Relaxed structures from a DFT study of Ti on Mo's site beside a vacancy of S in free-standing monolayer 2H-MoS2

They can include metastable forms and reference structures, such as a clean host or a free molecule. Learned potentials proposed many of the starting structures, and made any amorphous part.

A slab (Mo80S161Ti, charge -1, net moment 1 μB), relaxed in r2SCAN+rVV10:
242
Lattice="28.5506 0 0 -14.2753 24.7256 0 0 0 19" pbc="T T F"
S 3.193 1.852 7.902
S 25.358 1.852 7.902
S -1.616 4.596 7.899
S 1.615 4.596 7.899
S -12.661 23.761 7.871
S -9.495 23.803 7.945
S 9.495 23.803 7.945
S 12.661 23.761 7.871
S 0 1.817 7.979
S 6.354 1.838 7.969
S 9.521 1.834 7.998
S 12.69 1.833 8.009
S 15.86 1.833 8.009
S 19.03 1.834 7.998
S 22.196 1.838 7.969
S 4.769 4.591 7.972
S 7.935 4.584 7.997
S 11.105 4.581 8.011
S 14.275 4.581 8.015
S 17.446 4.581 8.011
S 20.615 4.584 7.997
S 23.782 4.591 7.972
S -3.181 7.338 7.972
S 0 7.34 7.954
S 3.181 7.338 7.972
S 6.349 7.333 7.997
S 9.519 7.329 8.011
S 12.69 7.328 8.018
S 15.861 7.328 8.018
S 19.032 7.329 8.011
S 22.201 7.333 7.997
S -4.762 10.078 7.998
S -1.588 10.083 7.983
S 1.588 10.083 7.983
S 4.762 10.078 7.998
S 7.933 10.076 8.01
S 11.104 10.074 8.017
S 14.275 10.074 8.019
S 17.447 10.074 8.017
S 20.618 10.076 8.01
S -6.344 12.821 8.007
S -3.173 12.824 8
S 0 12.826 7.996
S 3.173 12.824 8
S 6.344 12.821 8.007
S 9.516 12.82 8.013
S 12.689 12.82 8.015
S 15.862 12.82 8.015
S 19.034 12.82 8.013
S -7.926 15.563 8.005
S -4.756 15.566 8.005
S -1.585 15.569 8.003
S 1.585 15.569 8.003
S 4.756 15.566 8.005
S 7.926 15.564 8.005
S 11.1 15.564 8.005
S 14.275 15.565 8.005
S 17.451 15.564 8.005
S -9.506 18.304 7.99
S -6.337 18.309 7.998
S -3.168 18.313 8.003
S 0 18.314 8.004
S 3.168 18.313 8.003
S 6.337 18.309 7.998
S 9.506 18.304 7.99
S 12.685 18.307 7.986
S 15.866 18.307 7.986
S -11.084 21.038 7.955
S 11.084 21.038 7.955
S 14.275 21.047 7.956
S -7.917 21.053 7.978
S -4.75 21.058 7.995
S -1.583 21.061 8.003
S 1.583 21.061 8.003
S 4.75 21.058 7.995
S 7.917 21.053 7.978
S -6.332 23.807 7.98
S -3.167 23.809 8.001
S 0 23.81 8.006
S 3.167 23.809 8.001
S 6.332 23.807 7.98
Mo -1.587 2.782 9.415
Mo 1.587 2.781 9.415
Ti 14.275 24.643 9.362
Mo 3.169 0.024 9.454
Mo 6.344 0.001 9.518
Mo 9.515 -0.001 9.549
Mo 19.035 -0.001 9.549
Mo 22.207 0.001 9.518
Mo 25.381 0.024 9.453
Mo 7.924 2.747 9.544
Mo 20.626 2.747 9.544
Mo 4.749 2.75 9.508
Mo 23.802 2.75 9.508
Mo -3.163 5.497 9.515
Mo 0 5.472 9.471
Mo 3.163 5.497 9.515
Mo 6.341 5.497 9.545
Mo 22.21 5.497 9.545
Mo -4.754 8.242 9.546
Mo -1.586 8.239 9.524
Mo 1.586 8.239 9.524
Mo 4.754 8.242 9.546
Mo 0 10.988 9.543
Mo -11.094 19.23 9.535
Mo -7.925 19.23 9.545
Mo 7.925 19.23 9.545
Mo 11.094 19.23 9.535
Mo 14.275 19.234 9.53
Mo -12.673 21.969 9.489
Mo -9.515 21.977 9.514
Mo -6.342 21.978 9.54
Mo 6.342 21.978 9.54
Mo 9.515 21.977 9.514
Mo 12.673 21.969 9.489
Mo 12.689 -0.001 9.561
Mo 15.862 -0.001 9.561
Mo 11.101 2.747 9.562
Mo 14.275 2.747 9.567
Mo 17.45 2.747 9.562
Mo 9.514 5.494 9.562
Mo 12.688 5.494 9.571
Mo 15.863 5.494 9.571
Mo 19.037 5.494 9.563
Mo 7.928 8.243 9.563
Mo 11.101 8.242 9.572
Mo 14.275 8.243 9.575
Mo 17.449 8.242 9.572
Mo 20.623 8.243 9.563
Mo -6.342 10.989 9.562
Mo -3.17 10.988 9.55
Mo 3.17 10.988 9.55
Mo 6.342 10.989 9.562
Mo 9.515 10.99 9.569
Mo 12.688 10.991 9.573
Mo 15.862 10.991 9.573
Mo 19.036 10.99 9.57
Mo -7.927 13.736 9.565
Mo -4.756 13.736 9.561
Mo -1.585 13.736 9.556
Mo 1.585 13.735 9.556
Mo 4.756 13.736 9.561
Mo 7.927 13.736 9.565
Mo 11.101 13.738 9.567
Mo 14.275 13.739 9.567
Mo 17.45 13.738 9.567
Mo -9.512 16.483 9.557
Mo -6.341 16.483 9.559
Mo -3.17 16.483 9.56
Mo 0 16.483 9.56
Mo 3.17 16.483 9.56
Mo 6.341 16.483 9.559
Mo 9.512 16.483 9.557
Mo 12.687 16.486 9.555
Mo 15.864 16.486 9.554
Mo -4.755 19.23 9.555
Mo -1.585 19.23 9.56
Mo 1.585 19.23 9.56
Mo 4.755 19.23 9.555
Mo -3.171 21.977 9.556
Mo 0 21.977 9.56
Mo 3.171 21.977 9.556
S 3.091 1.835 11.014
S 25.459 1.835 11.014
S -1.546 4.529 11.034
S 1.546 4.529 11.034
S -9.551 23.83 11.045
S 9.551 23.83 11.045
S -12.721 23.861 10.994
S 12.721 23.861 10.994
S 6.317 1.827 11.079
S 9.503 1.828 11.107
S 12.685 1.829 11.119
S 15.866 1.829 11.119
S 19.047 1.828 11.107
S 22.234 1.827 11.079
S 4.737 4.569 11.077
S 7.917 4.573 11.106
S 11.096 4.576 11.121
S 14.275 4.576 11.125
S 17.454 4.576 11.121
S 20.634 4.573 11.106
S 23.814 4.569 11.077
S -3.157 7.312 11.086
S 0 7.289 11.055
S 3.157 7.312 11.086
S 6.332 7.321 11.108
S 9.509 7.323 11.121
S 12.687 7.325 11.128
S 15.864 7.325 11.128
S 19.041 7.324 11.121
S 22.218 7.321 11.108
S -4.75 10.068 11.109
S -1.581 10.059 11.094
S 1.581 10.059 11.094
S 4.75 10.068 11.109
S 7.924 10.072 11.121
S 11.1 10.075 11.127
S 14.275 10.076 11.129
S 17.451 10.075 11.127
S 20.626 10.072 11.121
S -6.339 12.82 11.119
S -3.168 12.815 11.112
S 0 12.812 11.107
S 3.168 12.815 11.112
S 6.339 12.82 11.118
S 9.514 12.824 11.123
S 12.688 12.827 11.125
S 15.862 12.827 11.125
S 19.037 12.824 11.123
S -7.928 15.572 11.117
S -4.756 15.568 11.116
S -1.585 15.565 11.115
S 1.585 15.565 11.115
S 4.756 15.568 11.116
S 7.928 15.572 11.116
S 11.102 15.577 11.115
S 14.275 15.58 11.114
S 17.449 15.577 11.115
S -9.515 18.324 11.103
S -6.345 18.32 11.109
S -3.173 18.316 11.114
S 0 18.314 11.116
S 3.173 18.316 11.114
S 6.345 18.32 11.109
S 9.515 18.324 11.103
S 12.689 18.333 11.095
S 15.861 18.333 11.095
S -11.107 21.079 11.072
S -7.94 21.073 11.088
S -4.764 21.065 11.106
S -1.588 21.062 11.114
S 1.588 21.062 11.114
S 4.764 21.065 11.106
S 7.94 21.073 11.088
S 11.107 21.079 11.072
S 14.275 21.093 11.054
S -6.361 23.812 11.091
S -3.179 23.809 11.111
S 0 23.808 11.117
S 3.179 23.809 11.111
S 6.361 23.812 11.091

A slab (Mo35S71Ti, charge -2), relaxed in rev-vdW-DF2:
107
Lattice="19.0201 0 0 -9.5101 16.4719 0 0 0 19" pbc="T T F"
S 0 1.822 7.859
S 3.162 1.845 7.933
S 15.858 1.844 7.932
S -1.597 4.574 7.915
S 1.597 4.575 7.916
S -7.926 15.538 7.922
S 7.927 15.538 7.921
S 6.337 1.833 7.992
S 9.51 1.832 8.007
S 12.683 1.833 7.992
S 4.756 4.578 7.987
S 7.924 4.575 8.01
S 11.096 4.575 8.009
S 14.265 4.578 7.986
S -3.172 7.323 7.981
S 0 7.339 7.958
S 3.172 7.322 7.981
S 6.339 7.321 8.005
S 9.51 7.32 8.012
S 12.681 7.321 8.004
S -4.752 10.064 7.996
S -1.586 10.073 7.985
S 1.585 10.073 7.985
S 4.752 10.064 7.996
S 7.923 10.065 8.003
S 11.097 10.065 8.003
S -6.332 12.803 7.981
S -3.166 12.811 7.99
S 0 12.814 7.992
S 3.166 12.811 7.99
S 6.332 12.803 7.98
S 9.51 12.809 7.985
S -4.748 15.554 7.972
S -1.583 15.558 7.994
S 1.582 15.558 7.994
S 4.748 15.553 7.972
Ti 0 0.028 9.434
Mo -1.523 2.75 9.439
Mo 1.523 2.75 9.44
Mo 3.158 0.019 9.504
Mo 15.862 0.019 9.503
Mo 4.73 2.746 9.539
Mo 14.29 2.745 9.538
Mo -3.152 5.483 9.535
Mo 0 5.478 9.489
Mo 3.152 5.483 9.536
Mo -1.582 8.235 9.542
Mo 1.582 8.235 9.542
Mo -7.917 13.726 9.535
Mo -4.755 13.728 9.55
Mo 4.755 13.728 9.549
Mo 7.918 13.726 9.534
Mo 7.916 2.741 9.571
Mo 11.104 2.741 9.571
Mo 6.33 5.489 9.568
Mo 9.51 5.488 9.578
Mo 12.69 5.489 9.567
Mo -4.745 8.233 9.563
Mo 4.745 8.233 9.563
Mo 7.921 8.237 9.574
Mo 11.099 8.237 9.574
Mo -6.331 10.984 9.563
Mo -3.165 10.982 9.559
Mo 0 10.981 9.555
Mo 3.165 10.982 9.559
Mo 6.331 10.984 9.563
Mo 9.51 10.987 9.563
Mo -1.585 13.726 9.56
Mo 1.584 13.726 9.56
Mo -3.176 16.47 9.553
Mo 0 16.469 9.566
Mo 3.176 16.47 9.553
S 3.053 1.836 11.057
S 6.305 1.827 11.122
S 9.51 1.826 11.135
S 12.715 1.827 11.121
S 15.967 1.835 11.056
S -1.522 4.511 11.067
S 1.522 4.511 11.067
S 4.723 4.565 11.116
S 7.914 4.571 11.139
S 11.106 4.571 11.138
S 14.297 4.564 11.115
S -3.148 7.301 11.116
S 0 7.291 11.088
S 3.148 7.302 11.116
S 6.328 7.319 11.135
S 9.51 7.324 11.141
S 12.693 7.319 11.135
S -4.747 10.066 11.13
S -1.58 10.058 11.12
S 1.58 10.058 11.12
S 4.747 10.066 11.13
S 7.922 10.078 11.132
S 11.098 10.078 11.132
S -6.345 12.829 11.12
S -3.174 12.816 11.124
S 0 12.809 11.126
S 3.174 12.816 11.124
S 6.345 12.829 11.119
S 9.51 12.839 11.109
S -7.971 15.619 11.054
S -4.789 15.574 11.1
S -1.595 15.557 11.127
S 1.595 15.557 11.127
S 4.789 15.574 11.099
S 7.971 15.619 11.054

A slab (Mo80S161Ti, charge -2), relaxed in r2SCAN+rVV10:
242
Lattice="28.5506 0 0 -14.2753 24.7256 0 0 0 19" pbc="T T F"
S 0 1.824 7.846
S 3.165 1.846 7.919
S 25.385 1.846 7.919
S -1.599 4.582 7.902
S 1.599 4.582 7.902
S -12.685 23.788 7.905
S 12.684 23.788 7.905
S 6.342 1.832 7.992
S 9.515 1.831 8.026
S 12.689 1.831 8.04
S 15.862 1.831 8.04
S 19.036 1.831 8.026
S 22.208 1.832 7.993
S 4.759 4.582 7.982
S 7.929 4.577 8.019
S 11.102 4.577 8.039
S 14.275 4.577 8.046
S 17.449 4.577 8.039
S 20.622 4.577 8.019
S 23.792 4.582 7.983
S -3.176 7.333 7.979
S 3.176 7.333 7.979
S 6.345 7.327 8.013
S 9.516 7.324 8.035
S 12.689 7.324 8.046
S 15.862 7.324 8.046
S 19.035 7.324 8.035
S 22.206 7.327 8.013
S 0 7.351 7.952
S -4.76 10.078 8.012
S -1.589 10.089 7.992
S 1.589 10.089 7.992
S 4.76 10.078 8.012
S 7.931 10.073 8.03
S 11.102 10.071 8.041
S 14.275 10.071 8.045
S 17.448 10.071 8.041
S 20.62 10.073 8.03
S -6.344 12.822 8.027
S -3.173 12.828 8.016
S 0 12.832 8.011
S 3.173 12.828 8.016
S 6.344 12.822 8.027
S 9.515 12.819 8.034
S 12.688 12.819 8.038
S 15.862 12.819 8.038
S 19.035 12.819 8.034
S -7.926 15.566 8.027
S -4.755 15.57 8.025
S -1.585 15.574 8.023
S 1.585 15.574 8.023
S 4.755 15.57 8.025
S 7.926 15.566 8.027
S 11.1 15.566 8.026
S 14.275 15.567 8.026
S 17.451 15.566 8.026
S -9.507 18.31 8.012
S -6.336 18.313 8.021
S -3.168 18.316 8.027
S 0 18.318 8.029
S 3.168 18.316 8.027
S 6.336 18.313 8.021
S 9.507 18.31 8.012
S 12.685 18.313 8.006
S 15.866 18.313 8.006
S -11.09 21.051 7.978
S -7.919 21.056 8.003
S -4.75 21.06 8.022
S -1.583 21.063 8.032
S 1.583 21.063 8.032
S 4.75 21.06 8.022
S 7.919 21.056 8.003
S 11.09 21.051 7.978
S 14.275 21.057 7.975
S -9.505 23.804 7.968
S -6.337 23.806 8.008
S -3.169 23.809 8.03
S 0 23.811 8.037
S 3.169 23.809 8.03
S 6.337 23.806 8.008
S 9.505 23.804 7.969
Ti 0 0.023 9.401
Mo -1.524 2.755 9.412
Mo 1.524 2.755 9.412
Mo 3.159 0.021 9.48
Mo 6.335 -0.002 9.544
Mo 22.215 -0.002 9.544
Mo 25.392 0.021 9.48
Mo 4.728 2.748 9.52
Mo 23.822 2.748 9.52
Mo -3.152 5.487 9.516
Mo 0 5.483 9.465
Mo 3.152 5.487 9.516
Mo -1.583 8.242 9.528
Mo 1.583 8.242 9.528
Mo 14.275 19.24 9.549
Mo -12.683 21.978 9.512
Mo -9.518 21.981 9.538
Mo 9.518 21.981 9.539
Mo 12.683 21.978 9.512
Mo 12.687 -0.002 9.592
Mo 15.863 -0.002 9.592
Mo 7.913 2.743 9.568
Mo 11.096 2.744 9.591
Mo 14.275 2.744 9.598
Mo 17.455 2.744 9.591
Mo 20.637 2.743 9.568
Mo 6.329 5.491 9.56
Mo 9.507 5.49 9.587
Mo 12.686 5.491 9.599
Mo 15.865 5.491 9.599
Mo 19.044 5.49 9.587
Mo 22.222 5.491 9.56
Mo -4.746 8.238 9.558
Mo 4.746 8.238 9.557
Mo 7.921 8.239 9.582
Mo 11.098 8.239 9.596
Mo 14.275 8.24 9.601
Mo 17.453 8.239 9.596
Mo 20.629 8.239 9.582
Mo -6.338 10.988 9.579
Mo -3.168 10.991 9.562
Mo 0 10.992 9.553
Mo 3.168 10.991 9.562
Mo 6.338 10.988 9.579
Mo 9.512 10.989 9.591
Mo 12.687 10.99 9.597
Mo 15.863 10.99 9.597
Mo 19.039 10.989 9.591
Mo -7.926 13.737 9.585
Mo -4.755 13.737 9.579
Mo -1.585 13.739 9.573
Mo 1.585 13.739 9.573
Mo 4.755 13.737 9.579
Mo 7.926 13.737 9.585
Mo 11.1 13.739 9.588
Mo 14.275 13.74 9.589
Mo 17.45 13.739 9.588
Mo -9.512 16.486 9.578
Mo -6.34 16.484 9.581
Mo -3.17 16.484 9.582
Mo 0 16.485 9.582
Mo 3.17 16.484 9.582
Mo 6.34 16.484 9.581
Mo 9.512 16.486 9.578
Mo 12.687 16.49 9.574
Mo 15.864 16.49 9.574
Mo -11.095 19.237 9.555
Mo -7.926 19.232 9.568
Mo -4.755 19.231 9.58
Mo -1.585 19.231 9.586
Mo 1.585 19.231 9.586
Mo 4.755 19.231 9.58
Mo 7.926 19.232 9.568
Mo 11.095 19.237 9.555
Mo -6.344 21.977 9.566
Mo -3.172 21.977 9.584
Mo 0 21.977 9.59
Mo 3.172 21.977 9.584
Mo 6.344 21.977 9.566
Mo -4.764 24.723 9.577
Mo 4.764 24.723 9.577
S 3.047 1.837 11.021
S 25.504 1.837 11.021
S -1.518 4.512 11.031
S 1.519 4.512 11.031
S -12.737 23.874 11.016
S 12.737 23.873 11.016
S 6.295 1.827 11.099
S 9.493 1.827 11.133
S 12.682 1.828 11.148
S 15.869 1.828 11.148
S 19.058 1.827 11.133
S 22.256 1.827 11.1
S 4.716 4.564 11.089
S 7.902 4.57 11.126
S 11.089 4.574 11.147
S 17.461 4.574 11.147
S 20.648 4.57 11.127
S 23.835 4.564 11.089
S -3.144 7.301 11.091
S 0 7.291 11.058
S 3.144 7.301 11.091
S 6.32 7.316 11.122
S 9.501 7.321 11.143
S 19.05 7.321 11.143
S 22.231 7.316 11.122
S -4.743 10.063 11.121
S -1.579 10.058 11.103
S 1.579 10.058 11.103
S 4.743 10.063 11.121
S 7.918 10.069 11.139
S 11.096 10.074 11.15
S 17.455 10.074 11.15
S 20.633 10.069 11.139
S -6.337 12.818 11.136
S -3.166 12.814 11.127
S 0 12.812 11.122
S 3.166 12.814 11.127
S 6.337 12.818 11.136
S 9.512 12.824 11.143
S 12.687 12.828 11.146
S 15.863 12.828 11.146
S 19.039 12.824 11.143
S -7.928 15.573 11.137
S -4.755 15.568 11.136
S -1.585 15.564 11.135
S 1.585 15.564 11.135
S 4.755 15.568 11.136
S 7.928 15.573 11.137
S 11.102 15.58 11.135
S 14.275 15.584 11.133
S 17.449 15.58 11.135
S -9.518 18.328 11.123
S -6.346 18.32 11.132
S -3.173 18.315 11.139
S 0 18.313 11.141
S 3.173 18.315 11.139
S 6.346 18.32 11.132
S 9.518 18.328 11.123
S 12.69 18.338 11.113
S 15.861 18.338 11.113
S -11.114 21.087 11.093
S -7.944 21.074 11.113
S -4.766 21.065 11.132
S -1.589 21.061 11.143
S 1.589 21.061 11.143
S 4.766 21.065 11.133
S 7.944 21.074 11.113
S 11.114 21.087 11.093
S 14.275 21.097 11.077
S -9.559 23.83 11.073
S -6.368 23.812 11.118
S -3.183 23.808 11.14
S 0 23.808 11.147
S 3.183 23.808 11.14
S 6.368 23.812 11.118
S 9.559 23.83 11.073
S 14.275 4.575 11.154
S 12.684 7.324 11.154
S 15.867 7.324 11.154
S 14.275 10.075 11.153
